Relaxed structures from a DFT study of C on O's site next to C on O's site in Al2O3 (R-3c)

They can include metastable forms, forms that only their symmetry keeps from distorting, and reference structures, such as a clean host or a free molecule. Many lattices were held, and may come from another functional. Learned potentials proposed many of the starting structures, and made any amorphous part.

A supercell with the defect (32 Al, 2 C and 46 O atoms, charge -1, net moment 1 μB), relaxed in HSE06:
80
Lattice="4.7596 8.2438 0 9.5191 0 0 4.7596 -2.7479 -8.6642" pbc="T T T"
Al 9.606 0.011 -8.475
Al 14.261 0.076 -8.387
Al 16.664 4.12 -8.433
Al 11.883 4.153 -8.408
O 8.051 -0.056 -7.696
O 14.99 1.626 -7.671
O 10.464 -1.382 -7.586
O 12.577 -0.085 -7.58
O 10.269 1.516 -7.6
O 8.063 2.74 -7.601
O 12.8 2.779 -7.58
O 10.232 4.028 -7.569
O 15.028 4.035 -7.594
O 12.71 5.561 -7.555
O 17.362 5.6 -7.581
C 5.715 -1.089 -7.216
Al 7.163 1.268 -6.839
Al 11.885 1.4 -6.736
Al 9.489 5.541 -6.699
Al 14.351 5.469 -6.742
Al 11.876 -1.372 -6.252
Al 9.494 2.747 -6.267
Al 14.29 2.723 -6.269
Al 7.254 -1.643 -6.202
C 6.051 -0.136 -5.988
O 8.844 -1.524 -5.391
O 11.135 0.103 -5.405
O 8.573 1.353 -5.417
O 13.292 1.389 -5.42
O 6.405 2.62 -5.403
O 11.13 2.61 -5.4
O 8.772 4.2 -5.404
O 13.559 4.206 -5.4
O 15.727 5.473 -5.408
O 3.874 -1.591 -5.292
O 10.99 5.377 -5.32
Al 4.681 -0.068 -4.62
Al 9.495 0 -4.563
Al 7.138 4.113 -4.572
Al 11.906 4.053 -4.541
Al 7.132 1.419 -4.12
Al 11.872 1.355 -4.094
Al 9.512 5.461 -4.065
Al 14.286 5.476 -4.076
O 8.014 -0.007 -3.314
O 5.491 1.245 -3.296
O 12.62 2.845 -3.26
O 3.278 0.002 -3.243
O 10.228 1.249 -3.232
O 7.873 2.856 -3.241
O 5.686 4.106 -3.25
O 10.433 4.105 -3.219
O 7.853 5.359 -3.211
O 12.637 5.38 -3.24
O 10.223 6.962 -3.231
O 15.002 6.985 -3.222
Al 4.752 2.728 -2.428
Al 9.525 2.75 -2.376
Al 7.142 6.871 -2.39
Al 11.886 6.879 -2.423
Al 4.759 0.01 -1.946
Al 9.548 0.014 -1.892
Al 7.138 4.13 -1.925
Al 11.91 4.143 -1.922
O 6.419 -0.098 -1.104
O 4.049 1.49 -1.119
O 8.799 1.492 -1.076
O 6.242 2.74 -1.097
O 10.986 2.792 -1.118
O 4.071 4.04 -1.139
O 8.773 4.023 -1.079
O 6.408 5.63 -1.082
O 11.179 5.638 -1.103
O 8.59 6.888 -1.091
O 13.36 6.891 -1.091
O 1.653 -0.066 -1.016
Al 9.511 5.536 -0.259
Al 7.164 1.363 -0.228
Al 4.761 5.51 -0.242
Al 2.374 1.498 -0.135

A supercell with the defect (32 Al, 2 C and 46 O atoms, charge -1, net moment 1 μB), relaxed in PBEsol:
80
Lattice="4.7596 8.2438 0 9.5191 0 0 4.7596 -2.7479 -8.6642" pbc="T T T"
Al 9.605 0.01 -8.473
Al 14.266 0.075 -8.4
Al 16.664 4.121 -8.432
Al 11.881 4.153 -8.406
O 8.05 -0.065 -7.678
O 14.993 1.626 -7.68
O 10.465 -1.382 -7.587
O 12.581 -0.087 -7.584
O 10.269 1.516 -7.601
O 8.063 2.74 -7.602
O 12.802 2.777 -7.581
O 10.231 4.029 -7.568
O 15.024 4.035 -7.598
O 12.701 5.569 -7.557
O 17.365 5.601 -7.579
C 5.709 -1.074 -7.203
Al 7.156 1.276 -6.84
Al 11.887 1.397 -6.737
Al 9.496 5.543 -6.696
Al 14.348 5.471 -6.742
Al 11.88 -1.374 -6.252
Al 9.495 2.746 -6.267
Al 14.29 2.723 -6.274
Al 7.26 -1.619 -6.189
C 6.052 -0.126 -5.978
O 8.857 -1.522 -5.39
O 11.141 0.105 -5.408
O 8.577 1.353 -5.42
O 13.296 1.391 -5.419
O 6.407 2.62 -5.415
O 11.133 2.611 -5.401
O 8.777 4.201 -5.403
O 13.559 4.21 -5.404
O 15.73 5.47 -5.408
O 3.874 -1.592 -5.284
O 10.989 5.383 -5.325
Al 4.684 -0.067 -4.615
Al 9.502 0.003 -4.565
Al 7.141 4.108 -4.574
Al 11.908 4.057 -4.545
Al 7.124 1.4 -4.138
Al 11.875 1.357 -4.093
Al 9.512 5.461 -4.063
Al 14.291 5.476 -4.075
O 8.019 -0.009 -3.311
O 5.487 1.241 -3.295
O 12.622 2.846 -3.258
O 5.687 4.103 -3.25
O 3.278 0.004 -3.24
O 10.229 1.249 -3.235
O 7.868 2.849 -3.248
O 10.437 4.105 -3.222
O 7.852 5.357 -3.21
O 12.638 5.379 -3.243
O 10.219 6.961 -3.225
O 15.003 6.986 -3.223
Al 4.754 2.725 -2.428
Al 9.521 2.749 -2.386
Al 7.142 6.872 -2.39
Al 11.887 6.876 -2.425
Al 4.759 0.01 -1.942
Al 9.544 0.012 -1.895
Al 7.135 4.127 -1.926
Al 11.911 4.139 -1.922
O 6.42 -0.1 -1.103
O 4.046 1.49 -1.114
O 8.8 1.493 -1.076
O 6.241 2.736 -1.1
O 10.984 2.787 -1.118
O 4.071 4.035 -1.136
O 8.773 4.023 -1.085
O 6.407 5.63 -1.082
O 11.179 5.637 -1.106
O 8.585 6.891 -1.089
O 13.358 6.889 -1.092
O 1.65 -0.065 -1.015
Al 9.51 5.537 -0.266
Al 7.164 1.363 -0.229
Al 4.76 5.51 -0.243
Al 2.372 1.492 -0.133

A supercell with the defect (32 Al, 2 C and 46 O atoms, charge -1, net moment 1 μB), relaxed in RPBE:
80
Lattice="4.7596 8.2438 0 9.5191 0 0 4.7596 -2.7479 -8.6642" pbc="T T T"
Al 9.605 0.009 -8.473
Al 14.267 0.072 -8.395
Al 16.665 4.121 -8.433
Al 11.881 4.154 -8.407
O 8.053 -0.065 -7.673
O 14.997 1.623 -7.678
O 10.462 -1.382 -7.587
O 12.583 -0.083 -7.583
O 10.271 1.514 -7.602
O 8.059 2.74 -7.601
O 12.799 2.777 -7.581
O 10.233 4.035 -7.569
O 15.027 4.038 -7.598
O 12.705 5.566 -7.559
O 17.37 5.598 -7.58
C 5.71 -1.077 -7.208
Al 7.157 1.274 -6.838
Al 11.888 1.398 -6.737
Al 9.5 5.548 -6.698
Al 14.348 5.47 -6.742
Al 11.88 -1.374 -6.253
Al 9.495 2.747 -6.268
Al 14.29 2.724 -6.274
Al 7.261 -1.613 -6.197
C 6.056 -0.122 -5.966
O 8.854 -1.517 -5.39
O 11.138 0.102 -5.409
O 8.58 1.353 -5.422
O 13.3 1.391 -5.42
O 6.405 2.622 -5.416
O 11.131 2.615 -5.401
O 8.776 4.199 -5.404
O 13.558 4.206 -5.404
O 15.734 5.47 -5.408
O 3.873 -1.586 -5.286
O 10.994 5.387 -5.326
Al 4.685 -0.065 -4.615
Al 9.501 0.003 -4.565
Al 7.141 4.106 -4.573
Al 11.909 4.058 -4.545
Al 7.121 1.396 -4.143
Al 11.874 1.357 -4.093
Al 9.512 5.462 -4.065
Al 14.29 5.477 -4.075
O 8.013 -0.01 -3.315
O 5.488 1.244 -3.298
O 12.623 2.843 -3.258
O 5.683 4.103 -3.25
O 3.274 0.004 -3.239
O 10.23 1.252 -3.235
O 7.869 2.842 -3.248
O 10.432 4.104 -3.221
O 7.855 5.359 -3.21
O 12.641 5.382 -3.243
O 10.223 6.959 -3.23
O 15.006 6.982 -3.223
Al 4.753 2.724 -2.428
Al 9.519 2.748 -2.384
Al 7.142 6.871 -2.391
Al 11.887 6.876 -2.426
Al 4.759 0.01 -1.942
Al 9.545 0.012 -1.895
Al 7.135 4.126 -1.927
Al 11.91 4.138 -1.921
O 6.418 -0.096 -1.104
O 4.042 1.486 -1.113
O 8.8 1.488 -1.073
O 6.244 2.735 -1.1
O 10.988 2.786 -1.115
O 4.068 4.039 -1.135
O 8.771 4.024 -1.084
O 6.405 5.626 -1.082
O 11.176 5.633 -1.106
O 8.59 6.89 -1.09
O 13.361 6.889 -1.093
O 1.648 -0.06 -1.013
Al 9.51 5.536 -0.265
Al 7.165 1.362 -0.23
Al 4.76 5.51 -0.243
Al 2.37 1.491 -0.129

A supercell with the defect (32 Al, 2 C and 46 O atoms, charge -1, net moment 1 μB), relaxed in r2SCAN:
80
Lattice="4.7596 8.2438 0 9.5191 0 0 4.7596 -2.7479 -8.6642" pbc="T T T"
Al 9.607 0.012 -8.476
Al 14.262 0.072 -8.386
Al 16.665 4.121 -8.434
Al 11.885 4.153 -8.411
O 8.052 -0.055 -7.693
O 14.994 1.622 -7.667
O 10.463 -1.381 -7.586
O 12.577 -0.083 -7.58
O 10.27 1.515 -7.601
O 8.063 2.741 -7.601
O 12.801 2.777 -7.58
O 10.234 4.03 -7.568
O 15.028 4.036 -7.595
O 12.713 5.559 -7.559
O 17.363 5.599 -7.58
C 5.715 -1.094 -7.223
Al 7.166 1.271 -6.837
Al 11.886 1.4 -6.734
Al 9.491 5.541 -6.696
Al 14.35 5.47 -6.741
Al 11.876 -1.372 -6.253
Al 9.495 2.748 -6.268
Al 14.29 2.725 -6.27
Al 7.252 -1.635 -6.212
C 6.056 -0.131 -5.971
O 8.842 -1.522 -5.393
O 11.135 0.103 -5.406
O 8.576 1.355 -5.419
O 13.293 1.39 -5.419
O 6.404 2.621 -5.406
O 11.131 2.613 -5.4
O 8.773 4.2 -5.403
O 13.558 4.206 -5.4
O 15.728 5.473 -5.408
O 3.874 -1.589 -5.291
O 10.991 5.381 -5.322
Al 4.677 -0.065 -4.617
Al 9.495 -0.001 -4.564
Al 7.138 4.112 -4.57
Al 11.906 4.056 -4.54
Al 7.129 1.414 -4.126
Al 11.871 1.357 -4.094
Al 9.512 5.462 -4.066
Al 14.286 5.477 -4.078
O 8.014 -0.007 -3.312
O 5.489 1.245 -3.295
O 12.621 2.845 -3.259
O 5.685 4.107 -3.25
O 3.276 0.003 -3.243
O 10.228 1.251 -3.233
O 7.872 2.853 -3.242
O 10.433 4.106 -3.22
O 7.853 5.36 -3.211
O 12.637 5.381 -3.24
O 10.223 6.962 -3.231
O 15.002 6.984 -3.224
Al 4.752 2.728 -2.426
Al 9.524 2.75 -2.376
Al 7.141 6.871 -2.389
Al 11.886 6.878 -2.422
Al 4.759 0.009 -1.946
Al 9.546 0.014 -1.896
Al 7.138 4.129 -1.926
Al 11.91 4.141 -1.923
O 6.419 -0.098 -1.104
O 4.049 1.489 -1.118
O 8.798 1.491 -1.076
O 6.242 2.74 -1.097
O 10.987 2.79 -1.117
O 4.071 4.04 -1.139
O 8.773 4.024 -1.079
O 6.407 5.629 -1.082
O 11.178 5.636 -1.103
O 8.591 6.887 -1.091
O 13.36 6.891 -1.091
O 1.653 -0.066 -1.019
Al 9.512 5.534 -0.257
Al 7.164 1.363 -0.227
Al 4.761 5.51 -0.242
Al 2.377 1.495 -0.137
